Relaxed structures: Pnma Sr3GeO(100) on P4/nmm LaOF(100)

1 cell of Sr3GeO(100) on 3 of LaOF(100), with [001] along [011]; the film is strained by −0.4% and −1.3% in the plane and +0.6% along its normal. The learned potential PET-MAD placed the film on the substrate, for up to three pairs of terminations. DFT then relaxed up to 6 Å on each side of the interface, with the rest of the substrate held and the rest of the film rigid, and the same atoms of each slab alone.

The interface (27 F, 14 Ge, 27 La, 41 O and 42 Sr atoms), relaxed in r2SCAN+rVV10:
151
Lattice="4.0587 5.7971 0 -8.1174 5.7971 0 0 0 56" pbc="T T F"
O 0.004 0.122 6.995
O -4.055 5.92 6.995
O 0.004 5.92 6.995
F 0.007 2.889 7.067
La -6.089 7.093 7.084
La -2.03 7.093 7.084
La 2.029 7.093 7.084
F -4.052 8.686 7.067
F 0.006 8.686 7.067
La -4.059 4.572 8.924
La -0.001 4.572 8.924
La -4.059 10.369 8.924
F -2.029 2.913 9.015
F 2.03 2.913 9.015
O -6.089 5.85 8.993
O -2.031 5.85 8.993
O 2.028 5.85 8.993
F -2.029 8.71 9.015
F -4.058 2.899 11.047
F 0 2.899 11.047
O -4.059 5.788 11.041
O 0 5.788 11.041
F -4.058 8.696 11.047
O -4.059 11.585 11.041
La -6.09 7.045 11.081
La -2.031 7.045 11.081
La 2.028 7.046 11.081
F -2.029 2.899 13.083
F 2.029 2.899 13.083
La -4.059 4.543 13.083
La 0 4.543 13.083
O -6.088 5.797 13.083
O -2.029 5.797 13.083
O 2.029 5.797 13.083
F -2.029 8.696 13.083
La -4.059 10.34 13.083
O 0 0 15.113
F -4.059 2.899 15.113
F 0 2.899 15.113
O -4.059 5.797 15.113
O 0 5.797 15.113
La -6.088 7.052 15.113
La -2.029 7.052 15.113
La 2.029 7.052 15.113
F -4.059 8.696 15.113
F -2.029 2.899 17.142
F 2.029 2.899 17.142
La -4.059 4.543 17.142
La 0 4.543 17.142
O -6.088 5.797 17.142
O -2.029 5.797 17.142
O 2.029 5.797 17.142
F -2.029 8.696 17.142
La -4.059 10.34 17.142
O 0.006 0.016 19.176
F -4.048 2.894 19.171
F -0.011 2.899 19.157
O -4.073 5.804 19.18
O 0.01 5.797 19.176
La -2.035 7.047 19.165
La -6.077 7.06 19.192
La 2.024 7.067 19.169
F -4.061 8.711 19.189
F -2.031 2.867 21.246
F 1.985 2.895 21.227
La 0.005 4.522 21.19
O -2.044 5.771 21.174
O 2.049 5.82 21.228
F -1.998 8.716 21.182
La -4.064 10.382 21.198
La -4.054 4.54 21.257
O -6.087 5.828 21.273
F -4.071 8.582 22.961
O -0.016 5.862 23.118
La -2.022 7.096 23.148
F -0.075 2.844 23.23
La 1.998 7.007 23.245
O 0.019 0.032 23.304
F -4.003 2.912 23.258
O -4.058 5.758 23.296
La -6.046 6.987 23.334
Sr -3.686 9.865 24.942
Sr -0.403 4.492 25.014
Sr -4.001 4.46 25.439
O -6.204 5.718 25.963
O -1.913 2.917 26.128
Ge -2.116 7.21 26.285
Sr -0.087 1.31 26.623
Ge 2.038 4.378 26.617
Sr 0.685 7.319 27.695
Sr -5.013 7.3 27.841
Sr -2.608 9.974 28.061
Sr -1.165 4.214 28.26
Sr 2.217 4.603 29.725
Ge -4.016 4.357 29.782
O -0.011 5.83 29.809
O -3.977 8.726 29.782
Ge 0.077 1.49 29.854
Sr -2.221 6.977 29.939
Sr 0.888 7.57 31.407
Sr -2.694 10.127 31.411
Sr -0.665 4.33 31.75
Sr -5.197 7.57 31.755
Ge -1.998 7.282 33.242
Sr -0.215 1.133 33.322
O -2.013 2.906 33.37
Sr -3.811 4.682 33.42
O -6.073 5.81 33.37
Ge 2.032 4.33 33.495
Sr 0.701 7.281 34.989
Sr -2.883 9.841 34.988
Sr -0.855 4.042 35.334
Sr -5.392 7.284 35.333
Ge -4.058 4.331 36.821
Sr 2.278 4.683 36.903
O 0.016 5.808 36.95
Sr -2.245 6.93 36.999
O -4.042 8.704 36.951
Ge 0.028 1.487 37.076
Sr 0.888 7.57 38.568
Sr -2.694 10.127 38.572
Sr -0.665 4.33 38.91
Sr -5.197 7.57 38.915
Ge -1.998 7.282 40.402
Sr -0.215 1.133 40.482
O -2.013 2.906 40.531
O -6.073 5.81 40.531
Sr -3.811 4.682 40.581
Ge 2.032 4.33 40.655
Sr 0.701 7.281 42.149
Sr -2.883 9.841 42.149
Sr -0.855 4.042 42.494
Sr -5.392 7.284 42.493
Ge -4.031 4.359 43.905
Sr 2.242 4.639 44.127
O 0 5.807 44.097
Sr -2.234 6.942 44.107
O -4.036 8.689 44.098
Ge 0.061 1.529 44.255
Sr 0.965 7.615 45.613
Sr -2.67 10.217 45.613
Sr -0.748 4.434 46.181
Sr -5.075 7.534 46.183
Ge -1.967 7.336 47.424
Ge 2.149 4.524 47.531
Sr -0.014 1.419 47.68
O -2.176 2.783 47.693
O -6.136 5.611 47.695
Sr -3.824 4.675 47.959
Sr 0.672 6.86 48.974
Sr -3.294 9.692 48.976

The strained slab of Pnma Sr3GeO(100) alone (14 Ge, 14 O and 42 Sr atoms), relaxed in r2SCAN+rVV10:
70
Lattice="4.0587 5.7971 0 -8.1174 5.7971 0 0 0 38.4" pbc="T T F"
Sr -0.65 4.796 7.163
Sr -4.786 7.75 7.163
Sr -0.184 1.211 8.31
O -1.853 3.088 8.475
Sr -4.019 4.43 8.501
O -5.996 6.046 8.476
Ge -2.123 7.124 8.641
Ge 1.987 4.294 8.711
Sr 0.797 7.229 9.98
Sr -3.006 9.936 9.979
Sr -0.945 4.067 10.527
Sr -5.385 7.233 10.529
Ge -4.084 4.329 11.881
Sr -2.203 7.022 12.036
Sr 2.257 4.697 12.052
O 0.036 5.853 12.057
O -4.041 8.764 12.057
Ge 0.002 1.494 12.182
Sr 0.888 7.606 13.657
Sr -2.695 10.163 13.661
Sr -0.665 4.367 14
Sr -5.197 7.606 14.005
Ge -1.998 7.318 15.492
Sr -0.215 1.169 15.571
O -2.014 2.943 15.62
O -6.073 5.846 15.62
Ge 2.032 4.366 15.745
Sr -3.811 4.718 15.67
Sr 0.701 7.317 17.239
Sr -2.883 9.877 17.238
Sr -0.855 4.079 17.584
Sr -5.392 7.32 17.582
Ge -4.058 4.367 19.07
Sr 2.278 4.719 19.153
O 0.016 5.845 19.2
Sr -2.245 6.966 19.249
O -4.042 8.74 19.201
Ge 0.028 1.523 19.326
Sr 0.888 7.606 20.818
Sr -2.695 10.163 20.822
Sr -0.665 4.367 21.16
Sr -5.197 7.606 21.165
Sr -0.215 1.169 22.732
Ge -1.998 7.318 22.652
O -2.014 2.943 22.781
Sr -3.811 4.718 22.831
O -6.073 5.846 22.781
Ge 2.032 4.366 22.905
Sr 0.701 7.317 24.399
Sr -2.883 9.877 24.399
Sr -0.855 4.079 24.744
Sr -5.392 7.32 24.743
Ge -4.031 4.395 26.155
O 0 5.843 26.347
O -4.036 8.725 26.348
Sr 2.242 4.675 26.377
Sr -2.234 6.978 26.357
Ge 0.061 1.565 26.505
Sr 0.965 7.651 27.863
Sr -2.67 10.253 27.863
Sr -0.748 4.47 28.431
Sr -5.075 7.57 28.433
Ge -1.967 7.372 29.674
Ge 2.149 4.56 29.781
Sr -0.014 1.455 29.93
O -2.176 2.819 29.943
O -6.136 5.647 29.945
Sr -3.825 4.711 30.208
Sr 0.672 6.896 31.224
Sr -3.294 9.729 31.225

The interface (27 F, 14 Ge, 27 La, 41 O and 42 Sr atoms), relaxed in r2SCAN+rVV10:
151
Lattice="4.0587 5.7971 0 -8.1174 5.7971 0 0 0 56" pbc="T T F"
O 0.004 0.122 6.975
F 0.007 2.889 7.047
O -4.055 5.92 6.975
O 0.004 5.92 6.975
F -4.052 8.686 7.047
F 0.006 8.686 7.047
La -6.089 7.093 7.064
La -2.03 7.093 7.064
La 2.029 7.093 7.064
La -4.059 4.572 8.903
La -0.001 4.572 8.903
La -4.059 10.369 8.903
F -2.029 2.913 8.994
F 2.03 2.913 8.994
O -6.089 5.85 8.972
O -2.031 5.85 8.972
O 2.028 5.85 8.972
F -2.029 8.71 8.994
F -4.058 2.899 11.026
F 0 2.899 11.026
O -4.059 5.788 11.021
O 0 5.788 11.021
F -4.058 8.696 11.026
O -4.059 11.585 11.021
La -6.09 7.045 11.06
La -2.031 7.045 11.06
La 2.028 7.046 11.06
F -2.029 2.899 13.062
F 2.029 2.899 13.062
La -4.059 4.543 13.062
La 0 4.543 13.062
O -6.088 5.797 13.062
O -2.029 5.797 13.062
O 2.029 5.797 13.062
F -2.029 8.696 13.062
La -4.059 10.34 13.062
O 0 0 15.092
F -4.059 2.899 15.092
F 0 2.899 15.092
O -4.059 5.797 15.092
O 0 5.797 15.092
La -6.088 7.052 15.092
La -2.029 7.052 15.092
La 2.029 7.052 15.092
F -4.059 8.696 15.092
F -2.029 2.899 17.121
F 2.029 2.899 17.121
La -4.059 4.543 17.121
La 0 4.543 17.121
O -6.088 5.797 17.121
O -2.029 5.797 17.121
O 2.029 5.797 17.121
F -2.029 8.696 17.121
La -4.059 10.34 17.121
La -6.094 7.045 19.142
La -2.032 7.064 19.149
F -4.049 8.689 19.149
F -0.01 8.693 19.132
F 0 2.911 19.166
O -4.047 5.795 19.153
O 0.007 5.809 19.158
O 4.044 5.8 19.157
La 2.041 7.056 19.176
O -6.104 5.763 21.146
F -2.066 2.893 21.199
La -4.05 4.514 21.158
La -0.004 4.578 21.182
O -2.006 5.814 21.206
F -6.059 8.704 21.162
F -2.031 8.66 21.218
La -4.054 10.327 21.227
O 2.034 5.818 21.257
F -0.008 2.779 22.957
O -4.074 5.86 23.078
La -6.089 7.08 23.119
La -2.058 6.994 23.224
F -0.071 8.631 23.2
F -4.014 8.696 23.23
O 0.017 5.82 23.288
La 2.08 6.968 23.333
O -4.043 11.536 23.272
Sr 0.404 4.067 24.935
Sr -4.441 4.494 24.958
Sr -4.017 10.178 25.382
O 1.939 5.766 25.869
O -1.932 8.731 26.073
Ge -6.13 7.21 26.282
Sr -0.121 7.101 26.535
Ge -2.015 4.403 26.574
Sr -0.935 1.532 27.632
Sr -3.338 7.328 27.813
Sr -5.293 4.284 28.089
Sr 1.411 4.26 28.198
Sr -1.873 4.559 29.721
Ge 0.01 7.205 29.69
O 0.035 2.846 29.756
O -4.143 5.755 29.776
Sr -6.297 6.963 29.884
Ge -4.041 10.057 29.896
Sr -1.345 1.446 31.38
Sr -4.928 4.003 31.376
Sr 1.158 4.002 31.723
Sr -3.375 7.242 31.719
Ge -2.042 4.29 33.211
O 2.033 5.763 33.339
O -2.026 8.666 33.339
Sr -3.825 10.44 33.29
Sr -0.229 6.89 33.389
Ge -6.072 7.243 33.463
Sr -1.156 1.732 34.957
Sr -4.74 4.291 34.958
Sr 1.352 4.289 35.301
Sr -3.185 7.53 35.302
Ge 0.019 7.242 36.789
O 0.002 2.868 36.92
O -4.056 5.764 36.919
Sr -6.317 6.89 36.872
Sr -1.795 4.643 36.968
Ge -4.068 10.086 37.045
Sr -1.345 1.446 38.541
Sr -4.928 4.003 38.536
Sr 1.158 4.002 38.884
Sr -3.375 7.242 38.879
Ge -2.042 4.29 40.371
O 2.033 5.763 40.5
Sr -0.229 6.89 40.55
O -2.026 8.666 40.5
Sr -3.825 10.44 40.451
Ge -6.072 7.243 40.624
Sr -1.156 1.732 42.117
Sr -4.74 4.291 42.118
Sr 1.352 4.289 42.462
Sr -3.185 7.53 42.463
O -4.054 5.75 44.048
Sr -6.308 6.899 44.043
Ge -0.022 7.288 43.975
O 0.022 2.892 44.06
Sr -1.807 4.598 44.117
Ge -4.089 10.097 44.193
Sr -1.279 1.382 45.61
Sr -3.232 7.369 45.763
Sr -4.917 4.173 45.914
Sr 1.143 4.083 46.149
Ge -2.005 4.285 47.435
Ge -6.103 7.096 47.449
O 2.236 6.03 47.713
Sr -0.095 7.04 47.822
O -2.265 8.279 47.775
Sr -3.893 10.221 47.836
Sr -0.628 1.99 48.952
Sr -3.53 6.521 48.998

The strained slab of Pnma Sr3GeO(100) alone (14 Ge, 14 O and 42 Sr atoms), relaxed in r2SCAN+rVV10:
70
Lattice="4.0587 5.7971 0 -8.1174 5.7971 0 0 0 38.4" pbc="T T F"
Sr -4.546 5.023 7.105
Sr 0.689 3.791 7.161
Sr -0.114 7.159 8.343
O 1.873 5.544 8.438
O -1.75 9.08 8.359
Sr -3.929 10.296 8.371
Ge -1.963 4.46 8.681
Ge -6.059 7.272 8.694
Sr -1.09 1.652 9.964
Sr -3.148 7.375 10.207
Sr -4.888 4.213 10.357
Sr 1.292 4.396 10.508
Ge 0.055 7.263 11.909
Sr -6.263 6.984 12.012
O 0.012 2.869 12.068
Sr -1.788 4.641 12.074
O -4.024 5.818 12.077
Ge -3.994 10.083 12.085
Sr -1.313 1.48 13.663
Sr -4.896 4.038 13.659
Sr 1.19 4.037 14.006
Sr -3.342 7.277 14.001
Ge -2.009 4.325 15.493
O 2.066 5.798 15.622
O -1.994 8.701 15.622
Sr -3.792 10.475 15.573
Sr -0.196 6.925 15.672
Ge -6.039 7.278 15.746
Sr -1.124 1.767 17.239
Sr -4.708 4.326 17.24
Sr 1.385 4.324 17.584
Sr -3.152 7.565 17.585
Ge 0.051 7.277 19.072
O 0.034 2.903 19.202
O -4.023 5.799 19.201
Sr -6.285 6.925 19.154
Sr -1.762 4.678 19.25
Ge -4.035 10.121 19.328
Sr -1.313 1.48 20.823
Sr -4.896 4.038 20.819
Sr 1.19 4.037 21.167
Sr -3.342 7.277 21.162
Ge -2.009 4.325 22.654
Sr -3.792 10.475 22.733
O 2.066 5.798 22.782
Sr -0.196 6.925 22.832
O -1.994 8.701 22.782
Ge -6.039 7.278 22.907
Sr -1.124 1.767 24.4
Sr -4.708 4.326 24.401
Sr 1.385 4.324 24.744
Sr -3.152 7.565 24.746
O 0.054 2.927 26.342
O -4.021 5.785 26.33
Sr -6.276 6.934 26.326
Ge 0.01 7.323 26.257
Sr -1.775 4.633 26.399
Ge -4.057 10.132 26.475
Sr -1.247 1.417 27.893
Sr -3.199 7.404 28.045
Sr -4.884 4.208 28.197
Sr 1.175 4.118 28.432
Ge -1.973 4.32 29.718
Ge -6.071 7.131 29.732
O 2.269 6.065 29.995
Sr -0.063 7.075 30.105
O -2.233 8.314 30.057
Sr -3.861 10.256 30.119
Sr -0.595 2.025 31.235
Sr -3.497 6.556 31.281
